Relaxed surfaces of TaAgF6 (P42/mcm)

Miller indices refer to the conventional cell with roughly a = 5.0 Å, c = 9.6 Å. A slab's termination, or an adsorbate's site, needn't be the most stable one. Unless it was free, the lattice is the bulk crystal's, which may come from another functional.

A (102) slab (6 Ag, 36 F and 6 Ta atoms), relaxed in r2SCAN:
48
Lattice="5.0087 0 0 0 13.7205 0 0 0 25.0109" pbc="T T F"
F 0.729 6.295 7.283
F 4.279 13.155 7.283
F 1.31 0.857 8.387
F 3.699 7.717 8.387
F 3.795 4.91 8.485
F 1.214 11.77 8.485
Ta 4.933 6.384 8.963
Ta 0.076 13.244 8.963
Ag 2.557 2.982 9.216
Ag 2.452 9.843 9.216
F 3.903 0.926 9.519
F 1.106 7.786 9.519
F 1.18 5.123 9.69
F 3.829 11.983 9.69
F 4.054 6.391 10.685
F 0.955 13.252 10.685
F 0.934 2.377 10.889
F 4.074 9.237 10.889
F 3.602 3.579 11.508
F 1.407 10.439 11.508
F 4.112 1.072 12.388
F 0.897 7.933 12.388
Ta 0 2.75 12.505
Ag 2.554 6.18 12.505
Ta 0 9.61 12.505
Ag 2.454 13.04 12.505
F 0.897 4.428 12.623
F 4.112 11.288 12.623
F 1.407 1.921 13.503
F 3.602 8.782 13.503
F 4.074 3.123 14.122
F 0.934 9.983 14.122
F 4.054 5.969 14.326
F 0.955 12.829 14.326
F 3.829 0.377 15.321
F 1.18 7.237 15.321
F 1.106 4.574 15.492
F 3.903 11.434 15.492
Ag 2.452 2.518 15.795
Ag 2.557 9.378 15.795
Ta 4.933 5.977 16.048
Ta 0.076 12.837 16.048
F 1.214 0.59 16.526
F 3.795 7.45 16.526
F 3.699 4.643 16.624
F 1.31 11.503 16.624
F 0.729 6.066 17.728
F 4.279 12.926 17.728

A (112) slab (8 Ag, 48 F and 8 Ta atoms), relaxed in r2SCAN:
64
Lattice="7.0834 0 0 0 11.7507 0 0 0 27.1589" pbc="T T F"
F 0 10.923 7.499
F 3.542 6.569 7.694
F 2.213 4.307 8.274
F 4.871 4.307 8.274
Ag 0 3.781 8.525
F 0 1.48 8.846
Ta 3.542 5.411 9.153
Ta 0 11.357 9.31
F 1.891 11.565 9.444
F 5.192 11.565 9.444
F 0 9.477 9.659
F 2.129 6.354 10.003
F 4.954 6.354 10.003
F 3.542 8.821 10.21
F 3.542 4.112 10.574
Ag 3.542 1.391 10.653
F 0 4.628 10.842
Ag 0 7.4 10.899
F 0 11.609 11.234
F 1.339 2.332 11.252
F 5.745 2.332 11.252
F 3.542 10.982 11.82
F 1.623 9.085 12.12
Ta 3.542 9.095 12.057
F 5.461 9.085 12.12
Ta 0 3.28 12.234
F 3.542 7.2 12.361
F 1.386 4.259 13.091
F 5.697 4.259 13.091
F 0 6.716 13.187
F 3.542 2.272 13.516
Ag 0 10.815 13.455
F 0 2.015 13.643
Ag 3.542 5.223 13.704
F 3.542 9.322 13.972
F 2.155 0.028 14.068
F 4.928 0.028 14.068
F 0 8.837 14.798
Ta 3.542 1.007 14.925
F 1.919 6.953 15.039
F 5.164 6.953 15.039
Ta 0 6.942 15.102
F 0 5.056 15.339
F 2.203 1.955 15.907
F 4.88 1.955 15.907
F 3.542 4.429 15.925
Ag 3.542 8.638 16.259
F 3.542 11.41 16.317
Ag 0 2.896 16.506
F 0 0.175 16.584
F 0 7.216 16.949
F 1.413 9.684 17.156
F 5.671 9.684 17.156
F 3.542 6.561 17.5
F 1.65 4.473 17.715
F 5.433 4.473 17.715
Ta 3.542 4.68 17.848
Ta 0 10.627 18.006
F 3.542 2.806 18.313
Ag 3.542 0.506 18.634
F 1.329 11.73 18.885
F 5.754 11.73 18.885
F 0 9.468 19.464
F 3.542 5.115 19.66

A (001) slab (8 Ag, 48 F and 8 Ta atoms), relaxed in r2SCAN:
64
Lattice="5.0087 0 0 0 10.0174 0 0 0 33.6515" pbc="T T F"
F 0.96 5.854 8.377
Ag 2.504 7.513 8.403
F 4.049 9.172 8.377
F 1.163 0.632 8.468
F 3.846 4.377 8.468
Ta 4.988 0.078 9.805
F 3.85 1.574 9.769
F 1.159 3.435 9.769
Ta 0.021 4.931 9.805
F 3.931 6.507 10.082
F 1.078 8.519 10.082
F 1.266 5.779 10.998
F 3.743 9.247 10.998
F 1.004 0.895 11.181
F 4.005 4.113 11.181
Ag 2.504 2.504 12.092
Ag 2.504 7.513 12.21
F 4.024 0.988 13.134
F 0.984 4.021 13.134
F 4.237 6.083 13.137
F 0.772 8.943 13.137
F 1.336 1.258 14.453
F 3.673 3.751 14.453
Ta 0.077 5.024 14.476
F 1.506 6.306 14.502
F 3.502 8.721 14.502
Ta 4.932 10.002 14.476
F 4.001 0.988 15.805
F 1.008 4.021 15.805
F 4.165 6.021 15.816
F 0.844 9.005 15.816
Ag 2.504 7.513 16.736
Ag 2.504 2.504 16.915
F 0.844 1.012 17.836
F 4.165 3.997 17.836
F 1.008 5.996 17.847
F 4.001 9.03 17.847
F 3.502 1.297 19.15
F 1.506 3.712 19.15
Ta 4.932 0.016 19.175
Ta 0.077 4.993 19.175
F 3.673 6.267 19.198
F 1.336 8.759 19.198
F 0.772 1.074 20.515
F 4.237 3.935 20.515
F 0.984 5.997 20.517
F 4.024 9.029 20.517
Ag 2.504 2.504 21.442
Ag 2.504 7.513 21.56
F 4.005 5.904 22.471
F 1.004 9.122 22.471
F 3.743 0.77 22.653
F 1.266 4.239 22.653
F 1.078 1.498 23.569
F 3.931 3.51 23.569
Ta 0.021 5.087 23.846
Ta 4.988 9.939 23.846
F 1.159 6.582 23.883
F 3.85 8.444 23.883
Ag 2.504 2.504 25.248
F 3.846 5.641 25.184
F 1.163 9.385 25.184
F 4.049 0.846 25.274
F 0.96 4.163 25.274

A (110) slab (6 Ag, 36 F and 6 Ta atoms), relaxed in r2SCAN:
48
Lattice="7.0834 0 0 0 9.3757 0 0 0 25.804" pbc="T T F"
F 0 0 7.399
F 0 3.351 7.976
F 0 6.025 7.976
Ta 0 0 9.265
F 1.394 1.323 9.292
F 5.689 1.323 9.292
Ta 0 4.688 9.286
F 1.935 4.688 9.317
F 5.148 4.688 9.317
F 1.394 8.053 9.292
F 5.689 8.053 9.292
Ag 3.542 2.406 9.408
Ag 3.542 6.97 9.408
F 0 3.364 10.689
F 0 6.012 10.689
F 3.542 0 10.988
F 0 0 11.185
F 3.542 3.351 11.546
F 3.542 6.025 11.546
Ta 3.542 0 12.902
F 2.184 1.338 12.902
F 4.899 1.338 12.902
Ag 0 2.387 12.902
F 1.636 4.688 12.902
Ta 3.542 4.688 12.902
F 5.448 4.688 12.902
Ag 0 6.989 12.902
F 2.184 8.038 12.902
F 4.899 8.038 12.902
F 3.542 3.351 14.258
F 3.542 6.025 14.258
F 0 0 14.619
F 3.542 0 14.816
F 0 3.364 15.115
F 0 6.012 15.115
Ag 3.542 2.406 16.396
Ag 3.542 6.97 16.396
Ta 0 0 16.539
F 1.394 1.323 16.512
F 5.689 1.323 16.512
Ta 0 4.688 16.518
F 1.935 4.688 16.487
F 5.148 4.688 16.487
F 1.394 8.053 16.512
F 5.689 8.053 16.512
F 0 3.351 17.828
F 0 6.025 17.828
F 0 0 18.405
